Relaxed surfaces of Ni8Sn10Zn3Ga3 (R3m)

Miller indices refer to the conventional cell with roughly a = 8.4 Å, c = 20.9 Å. A slab's termination, or an adsorbate's site, needn't be the most stable one. Unless it was free, the lattice is the bulk crystal's, which may come from another functional.

A (0001) slab (6 Ga, 16 Ni, 20 Sn and 6 Zn atoms), relaxed in r2SCAN with the first 24 atoms held:
48
Lattice="8.4701 0 0 -4.2351 7.3353 0 0 0 26.1789" pbc="T T F"
Sn 4.235 0.033 5.877
Sn 2.146 3.651 5.877
Sn 6.324 3.651 5.877
Sn 0 0 6.032
Ni 4.235 2.445 6.609
Ni 0 2.454 6.765
Ni -2.11 6.108 6.765
Ni 2.11 6.108 6.765
Zn 2.093 1.208 7.533
Zn 6.377 1.208 7.533
Zn 4.235 4.919 7.533
Sn 0 4.89 7.652
Ga 0 2.331 9.141
Sn 4.235 2.445 9.078
Ga -2.216 6.17 9.141
Ga 2.216 6.17 9.141
Ni 2.112 1.22 10.066
Ni 6.358 1.22 10.066
Ni 4.235 4.896 10.066
Ni 0 4.89 10.182
Sn 0 0 10.84
Sn -2.089 3.684 10.904
Sn 2.089 3.684 10.904
Sn 0 7.303 10.904
Sn 2.082 1.202 12.785
Sn 6.388 1.202 12.785
Sn 4.235 4.931 12.785
Sn 0 4.89 12.892
Ni 0 0 13.464
Ni 4.235 0.028 13.572
Ni 2.142 3.654 13.572
Ni 6.328 3.654 13.572
Zn 0 2.492 14.449
Zn -2.077 6.089 14.449
Zn 2.077 6.089 14.449
Sn 4.235 2.445 14.56
Sn 0 0 15.99
Ga -2.008 3.731 16.057
Ga 2.008 3.731 16.057
Ga 0 7.209 16.057
Ni 0 2.472 16.894
Ni -2.094 6.099 16.894
Ni 2.094 6.099 16.894
Ni 4.235 2.445 17.007
Sn 2.138 1.234 17.765
Sn 6.332 1.234 17.765
Sn 0 4.89 17.807
Sn 4.235 4.867 17.765

A (0001) slab with H added as an adsorbate (6 Ga, 1 H, 16 Ni, 20 Sn and 6 Zn atoms), relaxed in r2SCAN with the first 24 atoms held:
49
Lattice="8.4701 0 0 -4.2351 7.3353 0 0 0 26.1789" pbc="T T F"
Sn 2.137 1.234 5.908
Sn 6.334 1.234 5.908
Sn 0 4.89 5.863
Sn 4.235 4.868 5.908
Ni 4.235 2.445 6.663
Ni 0 2.471 6.78
Ni -2.095 6.1 6.78
Ni 2.095 6.1 6.78
Ga -2.012 3.729 7.609
Ga 2.012 3.729 7.609
Ga 0 7.213 7.609
Sn 0 0 7.686
Sn 4.235 2.445 9.113
Zn 0 2.483 9.228
Zn -2.084 6.094 9.228
Zn 2.084 6.094 9.228
Ni 4.235 0.024 10.086
Ni 2.138 3.656 10.086
Ni 6.332 3.656 10.086
Ni 0 0 10.214
Sn 0 4.89 10.786
Sn 2.086 1.204 10.904
Sn 6.384 1.204 10.904
Sn 4.235 4.927 10.904
Sn 0.002 0.001 12.835
Sn -2.085 3.697 12.788
Sn 2.098 3.683 12.775
Sn -0.01 7.293 12.789
Ni 0.013 4.883 13.485
Ni 2.12 1.225 13.594
Ni 6.341 1.225 13.557
Ni 4.239 4.893 13.594
Ga 0.011 2.358 14.498
Ga 2.212 6.151 14.51
Sn 4.237 2.453 14.612
Ga -2.231 6.175 14.559
Zn 6.403 1.207 16.03
Sn -0.022 4.904 16.002
Zn 2.097 1.202 16.122
Zn 4.249 4.923 16.139
Ni -0.008 2.456 16.895
Ni 2.097 6.097 16.901
Ni -2.101 6.114 17.012
Ni 4.201 2.435 17.086
Sn 8.427 0.015 17.594
Sn 4.323 0.06 17.824
Sn 6.311 3.589 17.76
Sn 2.129 3.653 17.759
H -1.596 6.317 18.453

A (0001) slab with H added as an adsorbate (6 Ga, 1 H, 16 Ni, 20 Sn and 6 Zn atoms), relaxed in r2SCAN with the first 24 atoms held:
49
Lattice="8.4701 0 0 -4.2351 7.3353 0 0 0 26.1789" pbc="T T F"
Sn 4.235 0.033 5.877
Sn 2.146 3.651 5.877
Sn 6.324 3.651 5.877
Sn 0 0 6.032
Ni 4.235 2.445 6.609
Ni 0 2.454 6.765
Ni -2.11 6.108 6.765
Ni 2.11 6.108 6.765
Zn 2.093 1.208 7.533
Zn 6.377 1.208 7.533
Zn 4.235 4.919 7.533
Sn 0 4.89 7.652
Ga 0 2.331 9.141
Sn 4.235 2.445 9.078
Ga -2.216 6.17 9.141
Ga 2.216 6.17 9.141
Ni 2.112 1.22 10.066
Ni 6.358 1.22 10.066
Ni 4.235 4.896 10.066
Ni 0 4.89 10.182
Sn 0 0 10.84
Sn -2.089 3.684 10.904
Sn 2.089 3.684 10.904
Sn 0 7.303 10.904
Sn 2.088 1.206 12.787
Sn 6.382 1.206 12.787
Sn 4.235 4.924 12.784
Sn 0 4.892 12.88
Ni 0 -0.001 13.421
Ni 4.235 0.03 13.58
Ni 2.144 3.656 13.576
Ni 6.326 3.656 13.576
Zn 0 2.503 14.443
Zn -2.07 6.087 14.448
Zn 2.07 6.087 14.448
Sn 4.235 2.443 14.607
Sn 0 0.013 15.907
Ga -2.017 3.713 16.039
Ga 2.017 3.713 16.039
Ga 0 7.221 16.053
Ni 0 2.457 16.909
Ni -2.102 6.076 16.909
Ni 2.102 6.076 16.909
Ni 4.235 2.439 17.119
Sn 2.108 1.193 17.746
Sn 6.362 1.193 17.746
Sn 0 4.876 17.763
Sn 4.235 4.926 17.764
H 4.235 2.963 18.548

A (0001) slab with CO added as an adsorbate (1 C, 6 Ga, 16 Ni, 1 O, 20 Sn and 6 Zn atoms), relaxed in r2SCAN with the first 24 atoms held:
50
Lattice="8.4701 0 0 -4.2351 7.3353 0 0 0 26.1789" pbc="T T F"
Sn 2.137 1.234 5.908
Sn 6.334 1.234 5.908
Sn 0 4.89 5.863
Sn 4.235 4.868 5.908
Ni 4.235 2.445 6.663
Ni 0 2.471 6.78
Ni -2.095 6.1 6.78
Ni 2.095 6.1 6.78
Ga -2.012 3.729 7.609
Ga 2.012 3.729 7.609
Ga 0 7.213 7.609
Sn 0 0 7.686
Sn 4.235 2.445 9.113
Zn 0 2.483 9.228
Zn -2.084 6.094 9.228
Zn 2.084 6.094 9.228
Ni 4.235 0.024 10.086
Ni 2.138 3.656 10.086
Ni 6.332 3.656 10.086
Ni 0 0 10.214
Sn 0 4.89 10.786
Sn 2.086 1.204 10.904
Sn 6.384 1.204 10.904
Sn 4.235 4.927 10.904
Sn 0 0.01 12.834
Sn -2.067 3.678 12.781
Sn 2.067 3.678 12.781
Sn 0 7.31 12.775
Ni 0 4.897 13.514
Ni 4.235 4.878 13.512
Ni 2.106 1.232 13.613
Ni 6.363 1.232 13.613
Ga -2.188 6.168 14.486
Ga 2.188 6.168 14.486
Ga 0 2.303 14.633
Sn 4.235 2.447 14.59
Zn 4.235 4.951 15.946
Sn 0 4.84 16.035
Zn 2.076 1.252 16.152
Zn 6.394 1.252 16.152
Ni -2.092 6.132 16.876
Ni 2.092 6.132 16.876
Ni 4.235 2.423 17.062
Ni 0 2.471 17.228
Sn 4.235 7.217 17.561
Sn 4.235 0.03 17.712
Sn 2.305 3.778 17.776
Sn 6.165 3.778 17.776
C -0.001 2.485 18.977
O -0.001 2.445 20.132

A (0001) slab with CO added as an adsorbate (1 C, 6 Ga, 16 Ni, 1 O, 20 Sn and 6 Zn atoms), relaxed in r2SCAN with the first 24 atoms held:
50
Lattice="8.4701 0 0 -4.2351 7.3353 0 0 0 26.1789" pbc="T T F"
Sn 4.235 0.033 5.877
Sn 2.146 3.651 5.877
Sn 6.324 3.651 5.877
Sn 0 0 6.032
Ni 4.235 2.445 6.609
Ni 0 2.454 6.765
Ni -2.11 6.108 6.765
Ni 2.11 6.108 6.765
Zn 2.093 1.208 7.533
Zn 6.377 1.208 7.533
Zn 4.235 4.919 7.533
Sn 0 4.89 7.652
Ga 0 2.331 9.141
Sn 4.235 2.445 9.078
Ga -2.216 6.17 9.141
Ga 2.216 6.17 9.141
Ni 2.112 1.22 10.066
Ni 6.358 1.22 10.066
Ni 4.235 4.896 10.066
Ni 0 4.89 10.182
Sn 0 0 10.84
Sn -2.089 3.684 10.904
Sn 2.089 3.684 10.904
Sn 0 7.303 10.904
Sn 2.105 1.215 12.788
Sn 6.366 1.215 12.788
Sn 4.235 4.906 12.787
Sn 0 4.891 12.884
Ni 0 0.001 13.373
Ni 4.235 0.05 13.607
Ni 2.16 3.643 13.607
Ni 6.31 3.643 13.607
Zn 0 2.489 14.41
Zn -2.079 6.092 14.41
Zn 2.079 6.092 14.41
Sn 4.235 2.446 14.76
Sn 0 0 15.837
Ga -1.961 3.759 16.048
Ga 1.961 3.759 16.048
Ga 0 7.157 16.049
Ni 0 2.486 16.872
Ni -2.085 6.095 16.871
Ni 2.085 6.095 16.871
Ni 4.235 2.444 17.366
Sn 2.008 1.161 17.733
Sn 6.462 1.161 17.733
Sn 4.235 5.016 17.735
Sn 0 4.892 17.872
C 4.235 2.44 19.117
O 4.235 2.44 20.271
